Relaxed structures: P63/mmc V2AlC(0001) on I4/mmm Pa(110)

4 cells of V2AlC(0001) on 3 of Pa(110), with [2-1-10] along [1-13]; the film is strained by −4.0% and −4.4% in the plane and +2.2% along its normal. The learned potential PET-MAD placed the film on the substrate, for up to three pairs of terminations. DFT then relaxed up to 6 Å on each side of the interface, with the rest of the substrate held and the rest of the film rigid, and the same atoms of each slab alone.

The interface (8 Al, 8 C, 15 Pa and 16 V atoms), relaxed in r2SCAN+rVV10:
47
Lattice="4.7705 2.7655 0 -4.7705 2.7655 0 0 0 38.4" pbc="T T F"
Pa -1.589 2.764 6.783
Pa 1.591 2.764 6.783
Pa 0.001 5.53 6.783
Pa -3.179 2.76 9.546
Pa 0.001 2.76 9.546
Pa 3.181 2.76 9.546
Pa 0 0 12.308
Pa -1.59 2.765 12.308
Pa 1.59 2.765 12.308
Pa -3.161 2.691 15.094
Pa 0.016 2.693 15.107
Pa 3.199 2.691 15.06
Pa 0.01 5.46 17.735
Pa 1.673 2.697 17.764
Pa -1.598 2.685 17.888
V 0.974 1.324 20.342
V 3.351 2.721 20.336
V 0.978 4.117 20.342
V -1.397 2.724 20.424
C -2.208 1.333 21.538
C -4.594 2.721 21.532
C 0.199 2.722 21.535
C -2.209 4.112 21.538
V -0.61 1.336 22.708
V -3.003 2.722 22.71
V 1.773 2.722 22.704
V -0.611 4.108 22.708
Al 0.982 1.339 24.888
Al -1.404 2.722 24.888
Al 3.367 2.722 24.888
Al 0.982 4.105 24.888
V -0.611 1.34 27.064
V -2.996 2.723 27.064
V 1.774 2.723 27.064
V -0.611 4.106 27.064
C -2.202 1.34 28.239
C -4.588 2.723 28.239
C 0.183 2.723 28.239
C -2.202 4.105 28.239
V 0.979 1.339 29.397
V -1.406 2.722 29.397
V 3.364 2.722 29.397
V 0.979 4.105 29.397
Al -0.609 1.34 31.607
Al -2.995 2.723 31.607
Al 1.776 2.723 31.607
Al -0.609 4.106 31.607

The strained slab of P63/mmc V2AlC(0001) alone (8 Al, 8 C and 16 V atoms), relaxed in r2SCAN+rVV10:
32
Lattice="4.7705 2.7655 0 -4.7705 2.7655 0 0 0 25.6" pbc="T T F"
V 0.989 1.343 7.2
V -1.396 2.725 7.2
V 3.374 2.725 7.2
V 0.989 4.108 7.2
C -2.186 1.343 8.312
C -4.572 2.726 8.312
C 0.199 2.726 8.312
C -2.186 4.108 8.312
V -0.594 1.343 9.495
V -2.98 2.726 9.495
V 1.791 2.726 9.495
V -0.594 4.108 9.495
Al 0.998 1.343 11.686
Al -1.387 2.725 11.686
Al 3.383 2.725 11.686
Al 0.998 4.108 11.686
V -0.594 1.344 13.862
V -2.98 2.726 13.862
V 1.791 2.726 13.862
V -0.594 4.109 13.862
C -2.186 1.343 15.037
C -4.571 2.726 15.037
C 0.199 2.726 15.037
C -2.186 4.109 15.037
V 0.995 1.343 16.195
V -1.39 2.726 16.195
V 3.38 2.726 16.195
V 0.995 4.108 16.195
Al -0.593 1.344 18.405
Al -2.978 2.727 18.405
Al 1.792 2.727 18.405
Al -0.593 4.109 18.405
